Relaxed structures from a DFT study of these cases:
- the reaction Sn(OCH3)3* + CH3OH(g) → Sn(OCH3)4* + H* (on O) at a top Sn atom (originally bonded to 5 O) on bare rutile SnO2(110)
- the reaction Sn(OCH3)4* + 4 H* (on O) → Sn vacancy holding 4 H + Sn(OCH3)4(g) at a top Sn atom (originally bonded to 5 O) on bare rutile SnO2(110)
- the reaction Sn* + 4 CH3OH(g) → Sn vacancy holding 4 H + Sn(OCH3)4(g) at a top Sn atom (originally bonded to 5 O) on bare rutile SnO2(110)
- the etch reaction SnO2(s) + 4 CH3OH(g) → Sn(OCH3)4(g) + 2 H2O(g) of bulk SnO2 (P42/mnm)
- a top Sn atom (originally bonded to 5 O) carrying 3 OCH3 (the surface has 3 H on its O atoms) on bare rutile SnO2(110)
- a top Sn atom (originally bonded to 5 O) carrying 4 OCH3 (the surface has 4 H on its O atoms) on bare rutile SnO2(110)

They can include metastable forms and reference structures, such as a clean host or a free molecule. Learned potentials proposed many of the starting structures, and made any amorphous part.

A slab (C4H16O100Sn48), relaxed in r2SCAN+rVV10 with the first 72 atoms held:
168
Lattice="11.7086 0 0 4.0184 10.9974 0 0 0 32.5" pbc="T T F"
O 7.163 0.916 6
O 9.784 2.749 6
O 12.405 4.582 6
O 3.318 6.415 6
O 5.939 8.248 6
O 8.56 10.081 6
Sn 5.852 0 7.164
Sn 8.473 1.833 7.164
Sn 11.095 3.666 7.164
Sn 13.716 5.498 7.164
Sn 4.628 7.331 7.164
Sn 7.25 9.164 7.164
O 9.682 0.104 7.285
O 4.644 1.728 7.286
O 12.303 1.937 7.285
O 7.265 3.561 7.286
O 3.216 3.77 7.285
O 9.886 5.394 7.286
O 5.837 5.603 7.285
O 12.507 7.226 7.286
O 8.458 7.436 7.285
O 3.42 9.059 7.286
O 11.079 9.269 7.285
O 6.041 10.892 7.286
Sn 11.706 0 7.57
Sn 2.619 1.833 7.57
Sn 5.24 3.666 7.57
Sn 7.861 5.498 7.57
Sn 10.482 7.331 7.57
Sn 13.104 9.164 7.57
O 7.163 0.916 8.616
O 9.784 2.749 8.616
O 12.405 4.582 8.616
O 3.318 6.415 8.616
O 5.939 8.248 8.616
O 8.56 10.08 8.616
O 11.706 0 9.556
O 2.619 1.833 9.556
O 5.24 3.666 9.556
O 7.861 5.499 9.556
O 10.482 7.332 9.556
O 13.103 9.165 9.556
Sn 7.163 0.916 10.634
Sn 9.784 2.749 10.634
Sn 12.405 4.582 10.634
Sn 3.317 6.415 10.634
Sn 5.939 8.248 10.634
Sn 8.56 10.081 10.634
O 9.226 0.756 10.745
O 5.099 1.077 10.744
O 11.847 2.589 10.745
O 7.72 2.91 10.744
O 2.76 4.421 10.745
O 10.341 4.743 10.744
O 5.381 6.254 10.745
O 12.962 6.576 10.744
O 8.002 8.087 10.745
O 3.875 8.409 10.744
O 10.623 9.92 10.745
O 6.496 10.242 10.744
Sn 1.308 0.916 10.898
Sn 3.929 2.749 10.898
Sn 6.551 4.582 10.898
Sn 9.172 6.415 10.898
Sn 11.793 8.248 10.898
Sn 14.414 10.081 10.898
O 11.706 0 12.166
O 2.619 1.833 12.166
O 5.24 3.666 12.166
O 7.861 5.498 12.166
O 10.482 7.331 12.166
O 13.104 9.164 12.166
O 7.158 0.923 12.715
O 9.791 2.744 12.711
O 12.413 4.591 12.747
O 3.325 6.386 12.742
O 5.934 8.231 12.714
O 8.572 10.075 12.711
Sn 8.474 1.83 13.982
Sn 11.1 3.657 14
Sn 4.619 7.32 14.019
Sn 7.253 9.161 13.962
Sn 9.878 10.994 13.988
O 9.638 0.151 14.15
O 4.682 1.67 14.131
O 7.301 3.513 14.143
O 9.926 5.34 14.146
Sn 2.017 5.495 14.056
O 12.551 7.162 14.133
O 3.453 8.994 14.116
O 11.049 9.322 14.141
O 6.087 10.841 14.131
O 12.273 1.983 14.164
Sn 5.238 3.665 14.214
O 3.173 3.81 14.169
Sn 7.871 5.497 14.241
O 5.812 5.658 14.159
Sn 10.499 7.327 14.242
O 8.429 7.485 14.166
Sn 4.016 10.983 14.233
Sn 2.624 1.821 14.257
Sn 13.109 9.151 14.267
O 7.152 0.926 15.322
O 9.749 2.778 15.292
O 5.948 8.287 15.292
O 8.56 10.083 15.311
O 12.366 4.596 15.376
O 3.312 6.415 15.392
O 5.228 3.666 16.22
H 12.599 4.122 16.202
O 4.019 10.928 16.235
O 2.653 1.821 16.301
O 7.896 5.497 16.293
O 10.543 7.337 16.26
O 13.122 9.103 16.293
Sn 7.162 0.935 17.313
Sn 9.857 2.723 17.276
Sn 5.95 8.307 17.27
Sn 8.575 10.106 17.295
O 5.472 6.335 17.394
Sn 3.388 6.408 17.431
O 9.178 0.799 17.541
O 11.798 2.603 17.452
O 3.963 8.396 17.541
Sn 1.219 0.962 17.626
O 5.122 1.055 17.59
O 7.768 2.87 17.579
Sn 6.531 4.565 17.592
Sn 9.23 6.454 17.602
O 7.976 8.153 17.552
O 10.589 9.985 17.592
O 6.556 10.244 17.594
Sn 3.929 2.825 17.665
Sn 14.418 10.077 17.718
O 2.76 4.492 17.781
Sn 11.852 8.222 17.781
O 10.053 4.616 17.855
O 13.125 6.605 18.012
H 10.904 4.61 18.738
O 5.34 3.614 18.848
O 2.66 1.765 18.908
O 7.703 5.698 18.926
O 10.418 7.374 18.883
O 13.058 9.308 18.934
O 4.04 10.993 18.879
O 3.653 6.241 19.529
O 11.598 4.537 19.647
H 2.437 2.434 19.666
H 8.063 5.218 19.679
Sn 13.486 5.313 19.667
H 5.065 7.613 20.12
H 11.452 2.554 20.286
H 3.375 8.181 20.281
C 4.04 7.321 20.381
O 2.38 3.606 20.56
H 10.06 3.62 20.643
C 11.153 3.562 20.588
H 4.361 3.972 21.102
H 12.333 8.144 21.07
H 11.158 6.831 21.252
O 13.168 6.255 21.366
H 4.028 6.975 21.414
C 3.408 3.679 21.552
H 11.568 3.787 21.569
C 12.134 7.198 21.586
H 3.515 2.688 21.998
H 3.125 4.389 22.332
H 12.088 7.391 22.662

A slab (C4H16O100Sn48), relaxed in r2SCAN+rVV10 with the first 72 atoms held:
168
Lattice="11.7086 0 0 4.0184 10.9974 0 0 0 32.5" pbc="T T F"
O 7.163 0.916 6
O 9.784 2.749 6
O 12.405 4.582 6
O 3.318 6.415 6
O 5.939 8.248 6
O 8.56 10.081 6
Sn 5.852 0 7.164
Sn 8.473 1.833 7.164
Sn 11.095 3.666 7.164
Sn 13.716 5.498 7.164
Sn 4.628 7.331 7.164
Sn 7.25 9.164 7.164
O 9.682 0.104 7.285
O 4.644 1.728 7.286
O 12.303 1.937 7.285
O 7.265 3.561 7.286
O 3.216 3.77 7.285
O 9.886 5.394 7.286
O 5.837 5.603 7.285
O 12.507 7.226 7.286
O 8.458 7.436 7.285
O 3.42 9.059 7.286
O 11.079 9.269 7.285
O 6.041 10.892 7.286
Sn 11.706 0 7.57
Sn 2.619 1.833 7.57
Sn 5.24 3.666 7.57
Sn 7.861 5.498 7.57
Sn 10.482 7.331 7.57
Sn 13.104 9.164 7.57
O 7.163 0.916 8.616
O 9.784 2.749 8.616
O 12.405 4.582 8.616
O 3.318 6.415 8.616
O 5.939 8.248 8.616
O 8.56 10.08 8.616
O 11.706 0 9.556
O 2.619 1.833 9.556
O 5.24 3.666 9.556
O 7.861 5.499 9.556
O 10.482 7.332 9.556
O 13.103 9.165 9.556
Sn 7.163 0.916 10.634
Sn 9.784 2.749 10.634
Sn 12.405 4.582 10.634
Sn 3.317 6.415 10.634
Sn 5.939 8.248 10.634
Sn 8.56 10.081 10.634
O 9.226 0.756 10.745
O 5.099 1.077 10.744
O 11.847 2.589 10.745
O 7.72 2.91 10.744
O 2.76 4.421 10.745
O 10.341 4.743 10.744
O 5.381 6.254 10.745
O 12.962 6.576 10.744
O 8.002 8.087 10.745
O 3.875 8.409 10.744
O 10.623 9.92 10.745
O 6.496 10.242 10.744
Sn 1.308 0.916 10.898
Sn 3.929 2.749 10.898
Sn 6.551 4.582 10.898
Sn 9.172 6.415 10.898
Sn 11.793 8.248 10.898
Sn 14.414 10.081 10.898
O 11.706 0 12.166
O 2.619 1.833 12.166
O 5.24 3.666 12.166
O 7.861 5.498 12.166
O 10.482 7.331 12.166
O 13.104 9.164 12.166
O 7.175 0.909 12.72
O 9.81 2.743 12.717
O 5.927 8.212 12.735
O 8.574 10.054 12.717
O 12.423 4.598 12.765
O 3.321 6.382 12.754
Sn 8.487 1.838 13.992
Sn 11.111 3.656 14.025
Sn 7.241 9.144 13.976
Sn 9.878 10.989 13.985
O 9.65 0.16 14.146
O 4.689 1.655 14.1
O 7.316 3.514 14.093
Sn 2.037 5.498 14.111
Sn 4.607 7.312 14.056
O 3.457 9.002 14.085
O 6.086 10.822 14.098
Sn 2.634 1.804 14.244
O 12.283 1.973 14.178
Sn 5.253 3.651 14.211
O 3.19 3.794 14.186
O 9.925 5.347 14.168
Sn 7.867 5.488 14.248
O 5.809 5.649 14.191
O 12.537 7.174 14.171
Sn 10.486 7.326 14.221
O 8.419 7.476 14.158
Sn 13.121 9.157 14.22
O 11.05 9.32 14.158
Sn 4.023 10.979 14.223
O 7.147 0.931 15.33
O 9.728 2.81 15.315
O 8.551 10.07 15.318
O 12.362 4.616 15.384
O 3.302 6.485 15.43
O 5.951 8.26 15.356
O 5.393 3.53 16.198
H 12.674 4.179 16.209
O 13.14 9.193 16.233
O 4.079 10.824 16.221
O 2.731 1.645 16.271
O 7.865 5.503 16.315
O 10.436 7.394 16.251
O 2.818 4.407 17.227
Sn 7.167 0.968 17.318
O 11.817 2.537 17.278
Sn 9.892 2.793 17.324
Sn 5.907 8.245 17.344
Sn 8.539 10.087 17.296
O 9.196 0.817 17.525
Sn 11.81 8.312 17.528
Sn 1.232 0.943 17.588
Sn 3.934 2.819 17.567
Sn 6.53 4.548 17.621
Sn 3.265 6.287 17.556
O 5.407 6.295 17.618
Sn 9.252 6.372 17.636
O 8.002 8.11 17.65
O 10.568 9.984 17.561
O 5.113 1.024 17.665
O 7.789 2.878 17.677
O 3.9 8.317 17.681
Sn 14.45 10.089 17.679
O 6.54 10.189 17.686
O 12.958 6.64 17.775
O 10.164 4.64 17.954
O 5.266 3.63 18.826
O 12.987 9.347 18.826
O 2.512 2.012 18.875
O 10.664 7.222 18.865
O 4.044 10.995 18.866
O 7.759 5.628 18.985
H 1.986 2.818 19.189
H 8.209 5.056 19.621
O 2.836 6.082 19.635
Sn 12.32 5.957 19.656
O 12.684 3.971 19.768
H 12.945 8.586 19.958
H 10.714 3.335 20.098
H 11.975 2.086 20.179
C 11.741 3.126 20.423
H 3.606 4.315 20.449
H 4.672 5.723 20.522
C 3.634 5.392 20.6
O 12.716 7.85 20.689
H 9.92 7.302 21.153
O 11.185 5.638 21.261
H 11.771 3.261 21.505
H 2.918 7.955 21.514
H 3.26 5.624 21.6
C 13.578 7.971 21.817
C 10.383 6.623 21.874
H 13.358 8.91 22.327
H 9.591 6.107 22.428
H 13.377 7.142 22.496
H 10.952 7.23 22.588

A slab (C4H16O100Sn48), relaxed in r2SCAN+rVV10 with the first 72 atoms held:
168
Lattice="11.7086 0 0 4.0184 10.9974 0 0 0 32.5" pbc="T T F"
O 7.163 0.916 6
O 9.784 2.749 6
O 12.405 4.582 6
O 3.318 6.415 6
O 5.939 8.248 6
O 8.56 10.081 6
Sn 5.852 0 7.164
Sn 8.473 1.833 7.164
Sn 11.095 3.666 7.164
Sn 13.716 5.498 7.164
Sn 4.628 7.331 7.164
Sn 7.25 9.164 7.164
O 9.682 0.104 7.285
O 4.644 1.728 7.286
O 12.303 1.937 7.285
O 7.265 3.561 7.286
O 3.216 3.77 7.285
O 9.886 5.394 7.286
O 5.837 5.603 7.285
O 12.507 7.226 7.286
O 8.458 7.436 7.285
O 3.42 9.059 7.286
O 11.079 9.269 7.285
O 6.041 10.892 7.286
Sn 11.706 0 7.57
Sn 2.619 1.833 7.57
Sn 5.24 3.666 7.57
Sn 7.861 5.498 7.57
Sn 10.482 7.331 7.57
Sn 13.104 9.164 7.57
O 7.163 0.916 8.616
O 9.784 2.749 8.616
O 12.405 4.582 8.616
O 3.318 6.415 8.616
O 5.939 8.248 8.616
O 8.56 10.08 8.616
O 11.706 0 9.556
O 2.619 1.833 9.556
O 5.24 3.666 9.556
O 7.861 5.499 9.556
O 10.482 7.332 9.556
O 13.103 9.165 9.556
Sn 7.163 0.916 10.634
Sn 9.784 2.749 10.634
Sn 12.405 4.582 10.634
Sn 3.317 6.415 10.634
Sn 5.939 8.248 10.634
Sn 8.56 10.081 10.634
O 9.226 0.756 10.745
O 5.099 1.077 10.744
O 11.847 2.589 10.745
O 7.72 2.91 10.744
O 2.76 4.421 10.745
O 10.341 4.743 10.744
O 5.381 6.254 10.745
O 12.962 6.576 10.744
O 8.002 8.087 10.745
O 3.875 8.409 10.744
O 10.623 9.92 10.745
O 6.496 10.242 10.744
Sn 1.308 0.916 10.898
Sn 3.929 2.749 10.898
Sn 6.551 4.582 10.898
Sn 9.172 6.415 10.898
Sn 11.793 8.248 10.898
Sn 14.414 10.081 10.898
O 11.706 0 12.166
O 2.619 1.833 12.166
O 5.24 3.666 12.166
O 7.861 5.498 12.166
O 10.482 7.331 12.166
O 13.104 9.164 12.166
O 7.177 0.906 12.721
O 9.813 2.738 12.72
O 3.321 6.386 12.748
O 5.928 8.216 12.732
O 8.578 10.051 12.718
O 12.418 4.598 12.761
Sn 8.486 1.837 13.993
Sn 11.11 3.655 14.03
Sn 4.61 7.316 14.046
Sn 7.244 9.146 13.978
Sn 9.879 10.988 13.987
O 4.688 1.653 14.098
O 7.316 3.513 14.091
Sn 2.036 5.496 14.099
O 3.453 9.004 14.092
O 6.088 10.823 14.093
O 9.648 0.156 14.161
Sn 2.636 1.804 14.247
O 12.284 1.974 14.182
Sn 5.253 3.649 14.211
O 3.191 3.794 14.167
O 9.924 5.343 14.161
Sn 7.867 5.487 14.249
O 5.807 5.648 14.193
O 12.538 7.177 14.173
Sn 10.485 7.323 14.218
O 8.417 7.476 14.156
Sn 13.12 9.156 14.229
O 11.052 9.32 14.169
Sn 4.025 10.981 14.22
O 7.147 0.93 15.331
O 9.727 2.802 15.321
O 5.947 8.271 15.349
O 8.554 10.07 15.324
O 12.364 4.624 15.378
O 3.294 6.503 15.408
O 5.399 3.51 16.198
H 12.724 4.206 16.195
O 10.432 7.375 16.242
O 4.087 10.829 16.217
O 2.731 1.635 16.276
O 7.872 5.492 16.312
O 13.133 9.186 16.265
O 2.797 4.394 17.104
Sn 7.155 0.967 17.318
O 11.806 2.53 17.299
Sn 9.883 2.784 17.332
Sn 5.906 8.248 17.337
Sn 8.538 10.087 17.303
O 9.186 0.796 17.536
Sn 3.275 6.26 17.511
Sn 11.788 8.28 17.531
Sn 1.236 0.948 17.601
Sn 3.913 2.837 17.572
Sn 6.524 4.546 17.612
O 5.411 6.296 17.558
Sn 9.249 6.364 17.648
O 7.997 8.11 17.643
O 10.577 9.978 17.566
O 5.109 1.024 17.678
O 7.779 2.867 17.691
O 3.897 8.316 17.685
Sn 14.468 10.089 17.657
O 6.539 10.191 17.693
O 12.972 6.646 17.806
O 10.144 4.625 17.961
O 5.23 3.677 18.825
O 2.509 2.021 18.883
O 10.65 7.234 18.861
O 12.983 9.354 18.86
O 4.039 10.987 18.866
O 7.738 5.624 18.982
H 1.998 2.822 19.238
O 2.964 5.853 19.51
H 8.182 5.045 19.616
Sn 12.4 5.96 19.712
H 13.132 8.731 19.708
O 12.717 3.97 19.846
H 10.724 3.367 20.091
H 11.963 2.098 20.223
H 4.836 5.637 20.34
C 11.731 3.14 20.459
C 3.87 6.09 20.575
O 13.045 7.697 20.624
H 3.989 7.162 20.763
O 11.109 5.678 21.212
H 9.211 6.522 21.219
H 10.521 7.685 21.404
H 11.72 3.274 21.541
H 3.485 5.616 21.482
C 10.209 6.666 21.654
C 13.082 7.957 22.016
H 14.115 8.136 22.332
H 12.484 8.843 22.253
H 12.684 7.113 22.582
H 10.121 6.59 22.744

A slab (C4H16O100Sn48), relaxed in r2SCAN+rVV10 with the first 72 atoms held:
168
Lattice="11.7086 0 0 4.0184 10.9974 0 0 0 32.5" pbc="T T F"
O 7.163 0.916 6
O 9.784 2.749 6
O 12.405 4.582 6
O 3.318 6.415 6
O 5.939 8.248 6
O 8.56 10.081 6
Sn 5.852 0 7.164
Sn 8.473 1.833 7.164
Sn 11.095 3.666 7.164
Sn 13.716 5.498 7.164
Sn 4.628 7.331 7.164
Sn 7.25 9.164 7.164
O 9.682 0.104 7.285
O 4.644 1.728 7.286
O 12.303 1.937 7.285
O 7.265 3.561 7.286
O 3.216 3.77 7.285
O 9.886 5.394 7.286
O 5.837 5.603 7.285
O 12.507 7.226 7.286
O 8.458 7.436 7.285
O 3.42 9.059 7.286
O 11.079 9.269 7.285
O 6.041 10.892 7.286
Sn 11.706 0 7.57
Sn 2.619 1.833 7.57
Sn 5.24 3.666 7.57
Sn 7.861 5.498 7.57
Sn 10.482 7.331 7.57
Sn 13.104 9.164 7.57
O 7.163 0.916 8.616
O 9.784 2.749 8.616
O 12.405 4.582 8.616
O 3.318 6.415 8.616
O 5.939 8.248 8.616
O 8.56 10.08 8.616
O 11.706 0 9.556
O 2.619 1.833 9.556
O 5.24 3.666 9.556
O 7.861 5.499 9.556
O 10.482 7.332 9.556
O 13.103 9.165 9.556
Sn 7.163 0.916 10.634
Sn 9.784 2.749 10.634
Sn 12.405 4.582 10.634
Sn 3.317 6.415 10.634
Sn 5.939 8.248 10.634
Sn 8.56 10.081 10.634
O 9.226 0.756 10.745
O 5.099 1.077 10.744
O 11.847 2.589 10.745
O 7.72 2.91 10.744
O 2.76 4.421 10.745
O 10.341 4.743 10.744
O 5.381 6.254 10.745
O 12.962 6.576 10.744
O 8.002 8.087 10.745
O 3.875 8.409 10.744
O 10.623 9.92 10.745
O 6.496 10.242 10.744
Sn 1.308 0.916 10.898
Sn 3.929 2.749 10.898
Sn 6.551 4.582 10.898
Sn 9.172 6.415 10.898
Sn 11.793 8.248 10.898
Sn 14.414 10.081 10.898
O 11.706 0 12.166
O 2.619 1.833 12.166
O 5.24 3.666 12.166
O 7.861 5.498 12.166
O 10.482 7.331 12.166
O 13.104 9.164 12.166
O 7.161 0.923 12.72
O 9.785 2.76 12.717
O 3.313 6.401 12.732
O 5.938 8.236 12.714
O 8.566 10.092 12.714
O 12.415 4.57 12.753
Sn 5.858 0.005 13.989
Sn 8.475 1.838 13.994
Sn 11.087 3.659 14.035
Sn 13.716 5.505 14.037
Sn 4.622 7.326 14.009
Sn 7.253 9.167 13.968
O 9.637 0.156 14.125
O 12.271 1.986 14.148
O 7.286 3.509 14.144
O 5.793 5.651 14.144
O 8.432 7.497 14.139
O 3.457 8.996 14.098
O 11.041 9.324 14.149
O 6.085 10.842 14.134
O 4.682 1.682 14.161
Sn 2.614 1.832 14.242
Sn 5.239 3.67 14.246
O 3.181 3.818 14.192
O 9.927 5.354 14.162
Sn 7.863 5.5 14.227
O 12.534 7.175 14.167
Sn 13.11 9.164 14.234
Sn 15.72 10.989 14.224
Sn 10.482 7.337 14.265
O 7.152 0.919 15.334
O 9.738 2.764 15.314
O 5.981 8.245 15.3
O 8.567 10.088 15.316
O 12.417 4.563 15.353
O 3.321 6.409 15.358
O 7.83 5.525 16.231
O 13.127 9.147 16.247
O 4.007 10.908 16.212
O 2.669 1.769 16.281
O 5.257 3.662 16.311
H 12.189 4.823 16.268
O 10.47 7.373 16.322
Sn 7.195 0.921 17.323
Sn 9.874 2.806 17.328
Sn 5.99 8.253 17.285
Sn 8.589 10.087 17.297
O 11.787 2.5 17.424
Sn 3.314 6.503 17.377
O 3.985 8.44 17.411
O 5.391 6.318 17.517
O 9.196 0.823 17.587
Sn 1.205 0.899 17.592
O 5.133 1.053 17.638
Sn 3.895 2.768 17.602
O 7.732 2.866 17.615
O 10.298 4.696 17.617
O 8.025 8.14 17.611
Sn 11.888 8.189 17.646
O 10.601 9.965 17.608
O 6.569 10.213 17.58
Sn 6.587 4.616 17.662
Sn 9.177 6.326 17.667
O 13.011 6.468 17.723
Sn 14.419 10.084 17.707
O 2.894 4.519 17.847
O 2.613 1.774 18.9
O 7.784 5.583 18.897
O 13.067 9.213 18.871
O 4.075 10.908 18.885
O 5.284 3.579 18.952
O 10.478 7.357 18.95
H 2.004 2.377 19.449
O 3.199 6.736 19.457
Sn 13.55 5.138 19.581
H 10.991 6.802 19.614
H 4.731 4.021 19.669
H 10.626 3.837 19.938
O 12.663 3.396 19.96
H 11.089 2.124 20.214
H 5.167 6.578 20.153
H 4.407 8.208 20.208
C 4.243 7.133 20.34
C 11.344 3.168 20.425
O 12.146 6.148 20.601
O 3.416 4.395 20.661
H 13.074 7.998 20.936
H 3.938 6.947 21.369
H 3.4 2.486 21.495
H 11.279 3.338 21.504
C 12.566 7.199 21.48
C 3.282 3.537 21.782
H 11.669 7.606 21.953
H 2.306 3.642 22.263
H 13.22 6.808 22.267
H 4.057 3.787 22.514

A slab (C4H16O100Sn48), relaxed in r2SCAN+rVV10 with the first 72 atoms held:
168
Lattice="11.7086 0 0 4.0184 10.9974 0 0 0 32.5" pbc="T T F"
O 7.163 0.916 6
O 9.784 2.749 6
O 12.405 4.582 6
O 3.318 6.415 6
O 5.939 8.248 6
O 8.56 10.081 6
Sn 5.852 0 7.164
Sn 8.473 1.833 7.164
Sn 11.095 3.666 7.164
Sn 13.716 5.498 7.164
Sn 4.628 7.331 7.164
Sn 7.25 9.164 7.164
O 9.682 0.104 7.285
O 4.644 1.728 7.286
O 12.303 1.937 7.285
O 7.265 3.561 7.286
O 3.216 3.77 7.285
O 9.886 5.394 7.286
O 5.837 5.603 7.285
O 12.507 7.226 7.286
O 8.458 7.436 7.285
O 3.42 9.059 7.286
O 11.079 9.269 7.285
O 6.041 10.892 7.286
Sn 11.706 0 7.57
Sn 2.619 1.833 7.57
Sn 5.24 3.666 7.57
Sn 7.861 5.498 7.57
Sn 10.482 7.331 7.57
Sn 13.104 9.164 7.57
O 7.163 0.916 8.616
O 9.784 2.749 8.616
O 12.405 4.582 8.616
O 3.318 6.415 8.616
O 5.939 8.248 8.616
O 8.56 10.08 8.616
O 11.706 0 9.556
O 2.619 1.833 9.556
O 5.24 3.666 9.556
O 7.861 5.499 9.556
O 10.482 7.332 9.556
O 13.103 9.165 9.556
Sn 7.163 0.916 10.634
Sn 9.784 2.749 10.634
Sn 12.405 4.582 10.634
Sn 3.317 6.415 10.634
Sn 5.939 8.248 10.634
Sn 8.56 10.081 10.634
O 9.226 0.756 10.745
O 5.099 1.077 10.744
O 11.847 2.589 10.745
O 7.72 2.91 10.744
O 2.76 4.421 10.745
O 10.341 4.743 10.744
O 5.381 6.254 10.745
O 12.962 6.576 10.744
O 8.002 8.087 10.745
O 3.875 8.409 10.744
O 10.623 9.92 10.745
O 6.496 10.242 10.744
Sn 1.308 0.916 10.898
Sn 3.929 2.749 10.898
Sn 6.551 4.582 10.898
Sn 9.172 6.415 10.898
Sn 11.793 8.248 10.898
Sn 14.414 10.081 10.898
O 11.706 0 12.166
O 2.619 1.833 12.166
O 5.24 3.666 12.166
O 7.861 5.498 12.166
O 10.482 7.331 12.166
O 13.104 9.164 12.166
O 7.151 0.915 12.711
O 9.787 2.757 12.703
O 12.419 4.587 12.745
O 3.303 6.412 12.74
O 5.928 8.248 12.716
O 8.562 10.089 12.713
Sn 5.85 0.004 13.988
Sn 8.467 1.831 13.965
Sn 11.091 3.67 13.997
Sn 4.617 7.329 14.016
Sn 7.249 9.167 13.967
O 9.64 0.155 14.117
O 7.294 3.505 14.128
Sn 13.717 5.509 14.055
O 5.791 5.662 14.111
O 8.428 7.498 14.141
O 3.459 9.006 14.124
O 11.041 9.325 14.144
Sn 11.703 0.002 14.23
O 4.674 1.679 14.161
O 12.276 1.995 14.155
Sn 5.235 3.677 14.24
O 3.164 3.82 14.175
O 9.922 5.353 14.161
Sn 7.852 5.501 14.232
O 12.534 7.177 14.18
Sn 13.109 9.166 14.238
O 6.087 10.85 14.157
Sn 2.616 1.839 14.27
Sn 10.478 7.341 14.258
O 7.16 0.906 15.321
O 9.775 2.712 15.266
O 5.969 8.264 15.306
O 8.567 10.078 15.315
O 12.401 4.55 15.361
O 3.322 6.415 15.383
H 12.038 4.898 16.201
O 7.801 5.527 16.232
O 4.025 10.967 16.235
O 2.661 1.807 16.34
O 5.228 3.71 16.254
O 10.492 7.384 16.312
O 13.136 9.171 16.254
Sn 9.764 2.822 17.243
Sn 7.178 0.917 17.311
Sn 5.994 8.258 17.289
Sn 8.612 10.069 17.294
O 10.312 4.689 17.399
Sn 3.359 6.462 17.417
O 11.724 2.467 17.517
O 7.729 2.861 17.53
O 5.425 6.34 17.526
O 3.983 8.43 17.481
O 9.196 0.832 17.578
Sn 1.281 0.876 17.632
O 5.136 1.023 17.601
Sn 9.19 6.319 17.618
O 8.03 8.134 17.598
O 10.625 9.955 17.616
O 6.592 10.207 17.61
Sn 3.963 2.835 17.668
Sn 6.565 4.604 17.722
Sn 11.901 8.223 17.658
Sn 14.44 10.106 17.709
O 13.047 6.532 17.789
O 2.811 4.521 17.853
H 11.913 3.142 18.373
O 2.654 1.809 18.939
O 5.338 3.575 18.891
O 7.882 5.529 18.887
O 10.477 7.36 18.918
O 13.106 9.227 18.889
O 4.099 10.932 18.897
O 12.006 3.823 19.429
O 3.388 6.472 19.543
Sn 13.429 5.226 19.561
H 10.979 6.877 19.648
H 2.429 2.381 19.717
H 5.108 7.371 20.213
H 10.696 2.515 20.292
H 10.135 4.224 20.252
H 3.644 8.408 20.271
C 10.998 3.565 20.397
C 4.03 7.396 20.413
O 12.131 6.319 20.641
O 2.542 3.868 20.791
H 4.521 4.526 20.967
H 13.035 8.159 21.055
H 11.392 3.703 21.405
H 3.88 7.086 21.448
C 3.712 4.101 21.565
C 12.55 7.323 21.565
H 4.056 3.14 21.955
H 11.66 7.694 22.079
H 13.224 6.902 22.318
H 3.492 4.754 22.418
